Relaxed structures from a DFT study of SiH3SiH2SiH2 adsorbed on Ni/Si-terminated NiSi(111)

They can include metastable forms and reference structures, such as a clean host or a free molecule. Learned potentials proposed many of the starting structures, and made any amorphous part.

A slab (H7Ni42Si51), relaxed in rev-vdW-DF2 with the first 51 atoms held:
100
Lattice="12.2077 0 0 -3.6401 9.4845 0 0 0 27.5" pbc="T T F"
Si 10.925 0.632 6
Si 5.643 3.794 6
Si 0.36 6.955 6
Ni 10.224 2.833 6.214
Ni 4.942 5.995 6.214
Ni -0.341 9.156 6.214
Si 5.426 0.475 6.349
Si 0.144 3.637 6.349
Si 7.069 6.798 6.349
Si 1.746 1.488 6.425
Si 8.671 4.65 6.425
Si 3.389 7.811 6.425
Ni 3.874 2.291 6.56
Ni -1.409 5.453 6.56
Ni 5.516 8.614 6.56
Si 8.455 1.331 6.774
Si 3.172 4.492 6.774
Si -2.11 7.654 6.774
Ni 6.365 2.25 7.511
Ni 1.083 5.412 7.511
Ni 8.008 8.573 7.511
Ni -0.119 1.743 7.78
Ni 6.806 4.905 7.78
Ni 1.523 8.066 7.78
Si 9.998 2.662 8.517
Si 4.716 5.824 8.517
Si -0.567 8.985 8.517
Ni 2.372 1.702 8.731
Ni 9.297 4.863 8.731
Ni 4.015 8.025 8.731
Si 6.102 0.357 8.942
Si 4.499 2.505 8.866
Si 0.82 3.518 8.942
Si -0.783 5.667 8.866
Si 7.745 6.68 8.942
Si 6.142 8.828 8.866
Ni 8.229 1.16 9.077
Ni 2.947 4.321 9.077
Ni -2.336 7.483 9.077
Si 0.603 0.2 9.291
Si 7.528 3.361 9.291
Si 2.246 6.522 9.291
Ni 10.721 1.119 10.028
Ni 5.438 4.28 10.028
Ni 0.156 7.441 10.028
Ni 4.236 0.612 10.296
Ni -1.046 3.773 10.296
Ni 5.879 6.934 10.296
Si 2.147 1.531 11.033
Si 9.072 4.692 11.033
Si 3.789 7.854 11.033
Ni 6.726 0.553 11.225
Ni 1.439 3.723 11.222
Ni 8.348 6.875 11.244
Si 8.867 1.362 11.407
Si 3.573 4.526 11.398
Si -1.713 7.669 11.415
Si 5.167 2.366 11.469
Si -0.12 5.532 11.5
Si 6.808 8.706 11.457
Ni 0.378 0.011 11.578
Ni 7.306 3.152 11.552
Ni 2.023 6.336 11.581
Si -0.318 2.232 11.795
Si 1.317 8.549 11.799
Si 6.592 5.373 11.859
Ni 9.767 3.156 12.542
Ni -0.801 9.466 12.542
Ni 4.476 6.31 12.599
Ni 3.274 2.603 12.835
Ni 4.907 8.991 12.827
Ni -2.017 5.793 12.867
Si 6.536 0.302 13.628
Si 1.27 3.485 13.625
Si 8.162 6.668 13.619
Ni 5.716 2.527 13.688
Ni 0.431 5.712 13.726
Ni 7.364 8.901 13.676
Si 0.935 0.076 13.94
Si 7.847 3.22 13.908
Si 4.175 4.377 13.945
Si 2.557 6.432 13.948
Si 9.498 1.275 14.034
Ni -0.499 1.894 13.99
Si -1.09 7.583 14.038
Ni 1.113 8.218 13.994
Ni 6.396 5.068 14.145
Si -1.093 4.095 14.247
Si 5.763 7.394 14.225
Si 4.176 0.932 14.253
H 6.329 4.91 15.872
Si 5.855 6.369 16.298
H 3.542 9.255 16.568
H 2.931 5.27 16.939
H 7.024 6.875 17.085
Si 3.881 6.239 17.567
H 1.499 8.41 17.59
Si 2.988 8.42 17.679
H 4.215 5.748 18.943
H 3.4 9.038 18.977

A slab (H7Ni42Si51), relaxed in rev-vdW-DF2 with the first 51 atoms held:
100
Lattice="12.2077 0 0 -3.6401 9.4845 0 0 0 27.5" pbc="T T F"
Si 10.925 0.632 6
Si 5.643 3.794 6
Si 0.36 6.955 6
Ni 10.224 2.833 6.214
Ni 4.942 5.995 6.214
Ni -0.341 9.156 6.214
Si 5.426 0.475 6.349
Si 0.144 3.637 6.349
Si 7.069 6.798 6.349
Si 1.746 1.488 6.425
Si 8.671 4.65 6.425
Si 3.389 7.811 6.425
Ni 3.874 2.291 6.56
Ni -1.409 5.453 6.56
Ni 5.516 8.614 6.56
Si 8.455 1.331 6.774
Si 3.172 4.492 6.774
Si -2.11 7.654 6.774
Ni 6.365 2.25 7.511
Ni 1.083 5.412 7.511
Ni 8.008 8.573 7.511
Ni -0.119 1.743 7.78
Ni 6.806 4.905 7.78
Ni 1.523 8.066 7.78
Si 9.998 2.662 8.517
Si 4.716 5.824 8.517
Si -0.567 8.985 8.517
Ni 2.372 1.702 8.731
Ni 9.297 4.863 8.731
Ni 4.015 8.025 8.731
Si 6.102 0.357 8.942
Si 4.499 2.505 8.866
Si 0.82 3.518 8.942
Si -0.783 5.667 8.866
Si 7.745 6.68 8.942
Si 6.142 8.828 8.866
Ni 8.229 1.16 9.077
Ni 2.947 4.321 9.077
Ni -2.336 7.483 9.077
Si 0.603 0.2 9.291
Si 7.528 3.361 9.291
Si 2.246 6.522 9.291
Ni 10.721 1.119 10.028
Ni 5.438 4.28 10.028
Ni 0.156 7.441 10.028
Ni 4.236 0.612 10.296
Ni -1.046 3.773 10.296
Ni 5.879 6.934 10.296
Si 2.147 1.531 11.033
Si 9.072 4.692 11.033
Si 3.789 7.854 11.033
Ni 6.723 0.561 11.218
Ni 1.425 3.714 11.244
Ni 8.368 6.877 11.232
Si 8.858 1.361 11.405
Si 3.57 4.504 11.415
Si -1.697 7.681 11.408
Si 5.165 2.368 11.501
Si -0.117 5.542 11.46
Si 6.807 8.692 11.462
Ni -3.258 9.473 11.548
Ni 7.306 3.171 11.577
Ni 2.02 6.331 11.579
Si 6.6 5.385 11.799
Si 1.328 8.555 11.793
Si -0.331 2.211 11.855
Ni 4.481 6.301 12.54
Ni -0.794 9.476 12.537
Ni 9.761 3.146 12.594
Ni -2.016 5.825 12.831
Ni 4.92 8.93 12.835
Ni 3.269 2.629 12.868
Si 6.555 0.313 13.624
Si 1.239 3.503 13.62
Si 8.18 6.618 13.636
Ni 5.718 2.544 13.726
Ni 0.435 5.729 13.683
Ni 7.366 8.845 13.674
Si 0.928 0.053 13.9
Si 7.843 3.263 13.946
Si 2.576 6.39 13.941
Si 9.46 1.219 13.966
Si 4.197 4.417 14.038
Ni 6.4 5.053 13.994
Si -1.064 7.596 14.03
Ni 1.145 8.21 13.987
Ni -0.518 1.901 14.138
Si 4.193 0.927 14.246
Si -1.172 4.221 14.233
Si 5.821 7.253 14.241
H -0.534 1.725 15.839
Si -1.11 3.149 16.285
H 7.334 0.3 16.397
H 5.938 9.056 17.002
H 0.029 3.658 17.115
H 8.057 3.631 17.154
Si 8.439 0.457 17.394
Si 9.157 2.695 17.543
H 7.934 0.017 18.731
H 9.527 2.998 18.965

A slab (H7Ni42Si51), relaxed in rev-vdW-DF2 with the first 51 atoms held:
100
Lattice="12.2077 0 0 -3.6401 9.4845 0 0 0 27.5" pbc="T T F"
Si 10.925 0.632 6
Si 5.643 3.794 6
Si 0.36 6.955 6
Ni 10.224 2.833 6.214
Ni 4.942 5.995 6.214
Ni -0.341 9.156 6.214
Si 5.426 0.475 6.349
Si 0.144 3.637 6.349
Si 7.069 6.798 6.349
Si 1.746 1.488 6.425
Si 8.671 4.65 6.425
Si 3.389 7.811 6.425
Ni 3.874 2.291 6.56
Ni -1.409 5.453 6.56
Ni 5.516 8.614 6.56
Si 8.455 1.331 6.774
Si 3.172 4.492 6.774
Si -2.11 7.654 6.774
Ni 6.365 2.25 7.511
Ni 1.083 5.412 7.511
Ni 8.008 8.573 7.511
Ni -0.119 1.743 7.78
Ni 6.806 4.905 7.78
Ni 1.523 8.066 7.78
Si 9.998 2.662 8.517
Si 4.716 5.824 8.517
Si -0.567 8.985 8.517
Ni 2.372 1.702 8.731
Ni 9.297 4.863 8.731
Ni 4.015 8.025 8.731
Si 6.102 0.357 8.942
Si 4.499 2.505 8.866
Si 0.82 3.518 8.942
Si -0.783 5.667 8.866
Si 7.745 6.68 8.942
Si 6.142 8.828 8.866
Ni 8.229 1.16 9.077
Ni 2.947 4.321 9.077
Ni -2.336 7.483 9.077
Si 0.603 0.2 9.291
Si 7.528 3.361 9.291
Si 2.246 6.522 9.291
Ni 10.721 1.119 10.028
Ni 5.438 4.28 10.028
Ni 0.156 7.441 10.028
Ni 4.236 0.612 10.296
Ni -1.046 3.773 10.296
Ni 5.879 6.934 10.296
Si 2.147 1.531 11.033
Si 9.072 4.692 11.033
Si 3.789 7.854 11.033
Ni 6.724 0.562 11.219
Ni 1.427 3.728 11.249
Ni 8.357 6.874 11.241
Si 8.864 1.359 11.406
Si 3.573 4.51 11.412
Si -1.708 7.677 11.412
Si 5.167 2.368 11.482
Si -0.116 5.542 11.467
Si 6.818 8.696 11.468
Ni 0.385 0.013 11.581
Ni 7.311 3.163 11.566
Ni 2.022 6.331 11.582
Si -0.315 2.223 11.768
Si 6.596 5.378 11.848
Si 1.33 8.552 11.791
Ni -0.785 9.468 12.536
Ni 9.767 3.14 12.575
Ni 4.477 6.302 12.58
Ni 3.269 2.608 12.847
Ni -1.999 5.791 12.829
Ni 4.919 8.958 12.817
Si 6.555 0.313 13.624
Si 1.233 3.473 13.643
Si 8.21 6.612 13.635
Ni 5.723 2.533 13.702
Ni 0.422 5.703 13.693
Ni 7.394 8.861 13.691
Si 0.966 0.042 13.945
Ni -0.482 1.85 13.942
Si 7.856 3.241 13.92
Si 9.509 1.228 14.001
Si 4.176 4.378 13.989
Si 2.548 6.371 13.951
Si -1.062 7.57 14.026
Ni 1.147 8.204 13.983
Ni 6.392 5.074 14.109
Si 5.837 7.333 14.172
Si 4.192 0.921 14.251
Si -1.149 4.117 14.265
H 6.177 5.217 15.936
H 9.123 6.889 16.453
Si 10.65 4.046 16.585
H 10.14 2.703 17.014
H 6.893 3.253 17.191
Si 6.907 4.746 17.203
H -0.248 4.277 17.276
Si 9.076 5.647 17.292
H 6.048 5.239 18.328
H 9.348 6.044 18.712

A slab (H7Ni42Si51), relaxed in rev-vdW-DF2 with the first 51 atoms held:
100
Lattice="12.2077 0 0 -3.6401 9.4845 0 0 0 27.5" pbc="T T F"
Si 10.925 0.632 6
Si 5.643 3.794 6
Si 0.36 6.955 6
Ni 10.224 2.833 6.214
Ni 4.942 5.995 6.214
Ni -0.341 9.156 6.214
Si 5.426 0.475 6.349
Si 0.144 3.637 6.349
Si 7.069 6.798 6.349
Si 1.746 1.488 6.425
Si 8.671 4.65 6.425
Si 3.389 7.811 6.425
Ni 3.874 2.291 6.56
Ni -1.409 5.453 6.56
Ni 5.516 8.614 6.56
Si 8.455 1.331 6.774
Si 3.172 4.492 6.774
Si -2.11 7.654 6.774
Ni 6.365 2.25 7.511
Ni 1.083 5.412 7.511
Ni 8.008 8.573 7.511
Ni -0.119 1.743 7.78
Ni 6.806 4.905 7.78
Ni 1.523 8.066 7.78
Si 9.998 2.662 8.517
Si 4.716 5.824 8.517
Si -0.567 8.985 8.517
Ni 2.372 1.702 8.731
Ni 9.297 4.863 8.731
Ni 4.015 8.025 8.731
Si 6.102 0.357 8.942
Si 4.499 2.505 8.866
Si 0.82 3.518 8.942
Si -0.783 5.667 8.866
Si 7.745 6.68 8.942
Si 6.142 8.828 8.866
Ni 8.229 1.16 9.077
Ni 2.947 4.321 9.077
Ni -2.336 7.483 9.077
Si 0.603 0.2 9.291
Si 7.528 3.361 9.291
Si 2.246 6.522 9.291
Ni 10.721 1.119 10.028
Ni 5.438 4.28 10.028
Ni 0.156 7.441 10.028
Ni 4.236 0.612 10.296
Ni -1.046 3.773 10.296
Ni 5.879 6.934 10.296
Si 2.147 1.531 11.033
Si 9.072 4.692 11.033
Si 3.789 7.854 11.033
Ni 6.728 0.553 11.227
Ni 1.438 3.722 11.223
Ni 8.347 6.877 11.247
Si 8.869 1.361 11.41
Si 3.574 4.523 11.4
Si -1.714 7.67 11.41
Si 5.166 2.366 11.466
Ni 7.307 3.151 11.549
Si -0.119 5.534 11.491
Si 6.808 8.705 11.46
Ni 0.377 0.011 11.581
Ni 2.024 6.335 11.581
Si -0.32 2.232 11.795
Si 1.319 8.549 11.799
Si 6.593 5.374 11.858
Ni 9.764 3.157 12.549
Ni -0.797 9.465 12.537
Ni 4.475 6.308 12.595
Ni 3.276 2.602 12.836
Ni 4.91 8.989 12.831
Ni -2.012 5.792 12.859
Si 6.537 0.3 13.63
Si 1.272 3.473 13.625
Si 8.167 6.657 13.625
Ni 5.714 2.522 13.685
Ni 0.437 5.705 13.714
Ni 7.367 8.889 13.682
Si 0.939 0.068 13.94
Si 7.842 3.217 13.904
Si 9.502 1.27 14.035
Ni -0.497 1.888 13.99
Si 4.172 4.377 13.955
Si 2.56 6.417 13.957
Si -1.082 7.579 14.027
Ni 1.122 8.212 13.993
Ni 6.391 5.064 14.141
Si -1.085 4.093 14.235
Si 5.76 7.388 14.227
Si 4.177 0.925 14.251
H 6.395 4.907 15.844
Si 5.819 6.332 16.282
H -1.847 6.796 16.458
H 9.231 4.65 16.693
H 4.498 5.992 16.899
Si 9.497 5.966 17.357
H 7.632 8.561 17.687
Si 7.467 7.077 17.781
H -1.974 5.718 18.633
H 6.995 6.746 19.163

A slab (H7Ni42Si51), relaxed in rev-vdW-DF2 with the first 51 atoms held:
100
Lattice="12.2077 0 0 -3.6401 9.4845 0 0 0 27.5" pbc="T T F"
Si 10.925 0.632 6
Si 5.643 3.794 6
Si 0.36 6.955 6
Ni 10.224 2.833 6.214
Ni 4.942 5.995 6.214
Ni -0.341 9.156 6.214
Si 5.426 0.475 6.349
Si 0.144 3.637 6.349
Si 7.069 6.798 6.349
Si 1.746 1.488 6.425
Si 8.671 4.65 6.425
Si 3.389 7.811 6.425
Ni 3.874 2.291 6.56
Ni -1.409 5.453 6.56
Ni 5.516 8.614 6.56
Si 8.455 1.331 6.774
Si 3.172 4.492 6.774
Si -2.11 7.654 6.774
Ni 6.365 2.25 7.511
Ni 1.083 5.412 7.511
Ni 8.008 8.573 7.511
Ni -0.119 1.743 7.78
Ni 6.806 4.905 7.78
Ni 1.523 8.066 7.78
Si 9.998 2.662 8.517
Si 4.716 5.824 8.517
Si -0.567 8.985 8.517
Ni 2.372 1.702 8.731
Ni 9.297 4.863 8.731
Ni 4.015 8.025 8.731
Si 6.102 0.357 8.942
Si 4.499 2.505 8.866
Si 0.82 3.518 8.942
Si -0.783 5.667 8.866
Si 7.745 6.68 8.942
Si 6.142 8.828 8.866
Ni 8.229 1.16 9.077
Ni 2.947 4.321 9.077
Ni -2.336 7.483 9.077
Si 0.603 0.2 9.291
Si 7.528 3.361 9.291
Si 2.246 6.522 9.291
Ni 10.721 1.119 10.028
Ni 5.438 4.28 10.028
Ni 0.156 7.441 10.028
Ni 4.236 0.612 10.296
Ni -1.046 3.773 10.296
Ni 5.879 6.934 10.296
Si 2.147 1.531 11.033
Si 9.072 4.692 11.033
Si 3.789 7.854 11.033
Ni 6.728 0.553 11.227
Ni 1.438 3.722 11.222
Ni 8.347 6.877 11.247
Si 8.869 1.361 11.41
Si 3.574 4.524 11.4
Si -1.714 7.67 11.409
Si 5.166 2.366 11.466
Ni 7.306 3.151 11.549
Si -0.119 5.534 11.492
Si 6.807 8.705 11.46
Ni 0.377 0.011 11.581
Ni 2.023 6.335 11.581
Si -0.32 2.232 11.795
Si 1.319 8.549 11.799
Si 6.593 5.374 11.858
Ni 9.764 3.157 12.548
Ni -0.798 9.466 12.537
Ni 4.475 6.308 12.596
Ni 3.276 2.602 12.836
Ni 4.91 8.989 12.831
Ni -2.013 5.792 12.859
Si 6.537 0.3 13.63
Si 1.272 3.473 13.625
Si 8.167 6.657 13.626
Ni 5.715 2.523 13.685
Ni 0.436 5.706 13.715
Ni 7.367 8.89 13.683
Si 0.939 0.068 13.939
Si 7.843 3.218 13.904
Si 9.501 1.27 14.035
Ni -0.498 1.889 13.99
Si 4.172 4.377 13.954
Si 2.559 6.417 13.957
Si -1.082 7.58 14.027
Ni 1.122 8.212 13.993
Ni 6.391 5.065 14.141
Si -1.087 4.094 14.236
Si 5.76 7.388 14.228
Si 4.177 0.925 14.251
H 6.396 4.909 15.846
Si 5.809 6.33 16.282
H -1.896 6.857 16.443
H 9.251 4.681 16.738
H 4.482 5.983 16.884
Si 9.488 6.017 17.372
Si 7.433 7.073 17.808
H 7.565 8.561 17.753
H -1.954 5.817 18.64
H 6.959 6.695 19.177
